Relaxed point defects in Pd7Se4 (P21212)

Each is one defect in a periodic cell, named by the atoms that it adds and removes. Nearby atoms may have rearranged, and its site needn't be the most stable one. Unless it was free, the lattice is the bulk crystal's, which may come from another functional.

One Pd vacancy (Pd55Se32), relaxed in r2SCAN:
87
Lattice="7.0384 -10.36 0 -7.0384 0 10.6002 -14.0768 -20.72 21.2005" pbc="T T T"
Se 3.534 -10.367 2.645
Se 0.007 -5.183 2.65
Pd -0.602 -2.266 2.603
Se -2.282 -2.882 4.321
Pd -0.885 -6.555 4.433
Pd 2.194 -11.216 4.513
Pd -1.331 -4.319 6.079
Pd 0 -10.36 6.247
Se 1.239 -12.641 6.267
Se -1.239 -8.079 6.267
Se -3.519 -5.18 7.039
Se 0.005 -15.531 7.943
Pd -0.594 -12.722 7.914
Se -3.488 -10.347 7.988
Pd -2.904 -7.538 7.991
Pd -4.134 -2.822 7.991
Se 0 -10.36 8.779
Se -2.284 -13.272 9.623
Se -4.746 -7.46 9.622
Pd -0.884 -16.897 9.746
Pd -3.519 -5.18 9.654
Pd -4.856 -11.222 9.812
Pd -6.135 -3.824 9.759
Pd -2.117 -9.529 9.858
Pd -1.321 -14.651 11.411
Pd -2.66 -11.754 11.448
Pd -4.369 -8.996 11.447
Pd -5.705 -6.049 11.391
Pd -7.038 -10.36 11.538
Se -1.215 -18.437 11.579
Se -5.823 -12.643 11.579
Se -3.519 -15.54 12.345
Pd -7.664 -12.691 13.222
Pd -6.412 -8.029 13.222
Pd -2.909 -17.88 13.285
Pd -4.129 -13.2 13.285
Se -7.038 -10.36 14.175
Se -4.756 -17.838 14.921
Se -9.347 -13.251 14.931
Pd -7.92 -16.928 15.024
Pd -3.519 -15.54 14.959
Pd -6.154 -14.165 15.033
Pd -4.838 -21.598 15.118
Pd -9.233 -9.504 15.113
Pd -5.708 -16.401 16.679
Pd -8.367 -14.688 16.672
Pd -7.038 -20.72 16.81
Pd -4.399 -19.357 16.772
Pd -9.67 -11.731 16.784
Se -5.806 -23.006 16.881
Se -8.271 -18.434 16.881
Se -10.558 -15.54 17.632
Pd -7.644 -23.071 18.518
Pd -6.433 -18.369 18.518
Se -10.588 -20.734 18.588
Pd -9.948 -17.876 18.588
Pd -11.167 -13.204 18.588
Se -7.038 -20.72 19.439
Se -9.331 -23.62 20.222
Se -11.793 -17.808 20.223
Pd -10.558 -15.54 20.28
Pd -13.193 -14.183 20.347
Pd -7.942 -27.256 20.359
Pd -9.22 -19.858 20.412
Pd -11.959 -21.551 20.459
Pd -8.372 -25.031 21.992
Pd -9.708 -22.084 22.047
Pd -11.417 -19.326 22.048
Pd -12.756 -16.429 22.011
Se -8.258 -28.795 22.181
Se -12.857 -23.005 22.181
Se -10.558 -25.9 22.937
Se -10.572 -20.713 23.845
Pd -13.475 -18.454 23.804
Pd -9.944 -28.222 23.859
Pd -11.171 -23.579 23.859
Se -14.084 -15.537 23.85
Se -14.077 -20.72 24.851
Se -11.768 -28.189 25.531
Pd -10.558 -25.9 25.564
Pd -13.195 -24.512 25.625
Pd -16.277 -19.842 25.718
Pd -12.748 -26.752 27.272
Pd -11.445 -29.709 27.384
Pd -16.717 -22.083 27.372
Pd -13.482 -28.718 29.114
Se -14.081 -25.909 29.143

One Se vacancy (Pd56Se31), relaxed in r2SCAN:
87
Lattice="7.0384 -10.36 0 -7.0384 0 10.6002 -14.0768 -20.72 21.2005" pbc="T T T"
Pd -0.634 -2.316 2.63
Se 3.589 -10.348 2.653
Se 0.003 -5.176 2.66
Se -2.284 -2.894 4.309
Pd -0.883 -6.565 4.433
Pd 2.201 -11.211 4.493
Pd -1.306 -4.307 6.072
Pd -0.019 -10.369 6.208
Se -1.231 -8.123 6.241
Se 1.232 -12.635 6.263
Se -3.498 -5.179 7.035
Pd -0.627 -12.712 7.905
Se -3.528 -10.317 7.973
Pd -2.917 -7.548 7.963
Pd -4.085 -2.816 7.952
Se -0.005 -10.361 8.833
Se -2.318 -13.276 9.61
Se -4.741 -7.436 9.625
Pd -3.512 -5.161 9.647
Pd -6.154 -3.805 9.714
Pd -0.901 -16.904 9.767
Pd -4.836 -11.228 9.821
Pd -2.168 -9.499 9.834
Pd -1.326 -14.653 11.391
Pd -5.702 -6.023 11.397
Pd -2.606 -11.74 11.472
Pd -7.057 -10.366 11.542
Pd -4.376 -8.988 11.455
Se -1.241 -18.459 11.596
Se -5.827 -12.64 11.583
Se -3.515 -15.544 12.329
Pd -7.681 -12.701 13.221
Pd -6.427 -8.027 13.218
Pd -2.9 -17.895 13.303
Pd -4.129 -13.196 13.275
Se -7.103 -10.37 14.156
Se -4.723 -17.814 14.925
Se -9.359 -13.24 14.948
Pd -7.914 -16.914 15.035
Pd -3.511 -15.527 14.969
Pd -6.162 -14.164 15.03
Pd -9.373 -9.555 15.125
Pd -4.483 -19.371 16.743
Pd -5.697 -16.395 16.682
Pd -8.378 -14.695 16.68
Se -5.744 -22.84 16.765
Se -8.254 -18.497 16.826
Pd -9.717 -11.725 16.822
Pd -6.982 -20.702 16.865
Se -10.574 -15.539 17.634
Pd -7.551 -23.072 18.477
Se -10.531 -20.747 18.547
Pd -6.459 -18.345 18.531
Se -7.046 -15.562 18.543
Pd -9.944 -17.885 18.561
Pd -11.222 -13.215 18.574
Se -7.018 -20.722 19.473
Se -9.291 -23.575 20.214
Pd -7.912 -27.304 20.337
Se -11.746 -17.872 20.263
Pd -10.558 -15.56 20.27
Pd -11.917 -21.594 20.384
Pd -9.212 -19.841 20.396
Pd -13.2 -14.193 20.353
Pd -8.396 -25.039 21.981
Pd -12.739 -16.415 21.977
Pd -9.76 -22.023 22.061
Pd -14.052 -20.716 22.126
Se -8.211 -28.831 22.215
Se -12.912 -22.988 22.165
Pd -11.434 -19.441 22.152
Se -10.567 -25.895 22.972
Pd -13.427 -18.328 23.841
Se -14.086 -15.533 23.832
Pd -9.92 -28.274 23.902
Pd -11.187 -23.496 23.865
Se -10.911 -20.922 24.037
Pd -13.332 -20.835 24.828
Se -11.779 -28.189 25.525
Pd -10.57 -25.885 25.559
Pd -13.182 -24.464 25.617
Pd -15.987 -19.965 25.566
Pd -11.364 -29.746 27.334
Pd -12.75 -26.747 27.267
Pd -16.657 -22.059 27.31
Pd -13.421 -28.761 29.092
Se -14.073 -25.909 29.144
